Fr4Zn2Cd2Sb3As (Imm2)

This crystal was modelled from FrZnAs (P-6m2; itself a constructed crystal) by making a 1 + 1 superlattice of Zn and Cd (0001) planes (on the ordered crystal's own axes), then replacing 75% of the As by Sb in an ordered pattern.

We optimised the atoms and lattice with plane-wave PBEsol, keeping the symmetry. For comparison we relaxed it with the hybrid HSE06 and the machine-learned potential PET-MAD-S 1.6.

Computing times, on virtual CPUs of a shared AMD EPYC server
Method | k-points | One run
PBEsol | 6×6×6 | 2.9 min on 2 CPUs
r2SCAN | 6×6×6 | 2 min on 2 CPUs
HSE06 | 4×4×4 | 2.1 min on 8 CPUs
LC-ωPBE | 4×4×4 | 2.8 min on 8 CPUs
PET-MAD-S 1.6 | n/a | under 1 s on 1 CPU
One run is the wall time to compute the 12-atom cell from scratch, at fixed geometry with those k-points, plus any analysis of its bands, orbitals and charges, which differs between methods. Semilocal runs correct the energies, forces and stresses of HSE06 and LC-ωPBE for a coarse k-mesh, and a single run's time leaves them out.

The crystal is orthorhombic (Imm2). Its primitive cell in extended XYZ format, in Å:
12
Lattice="2.3299 -4.0355 0 -6.9453 -4.0099 0 2.3077 4.0227 -11.9546" pbc="T T T"
Cd 2.332 -1.344 -8.948
Cd -2.305 -1.331 -8.984
Zn -4.733 -5.423 -2.989
Zn -2.214 -1.278 -2.989
Sb 2.315 1.337 -8.843
Sb 0.008 -2.686 -9.089
Sb -4.651 -2.685 -2.989
As 0.015 -2.681 -2.989
Fr -0.053 -0.031 -0.066
Fr -2.254 -3.992 -0.098
Fr -2.254 -3.992 -5.879
Fr -0.053 -0.031 -5.911

Property | Method and value
Formation energy (eV/atom) | PBEsol gives −0.289, HSE06 gives −0.389, PET-MAD-S 1.6 gives −0.443
Volume per atom (Å³) | PBEsol gives 37.23, HSE06 gives 39.15, PET-MAD-S 1.6 gives 38.66
Bulk modulus (GPa) | PET-MAD-S 1.6 gives 23
Shear modulus (GPa) | PET-MAD-S 1.6 gives 12
Debye temperature from elasticity (K) | PET-MAD-S 1.6 gives 137

It has no band gap in PBEsol. It has none in HSE06 either.

At 0 K, r2SCAN in a DFT program finds no imaginary vibration at the zone centre. Its PBEsol energy of mixing from Fr2ZnCdAs2 and Fr2ZnCdSb2 in the P-6m2 structure is +20 meV/atom.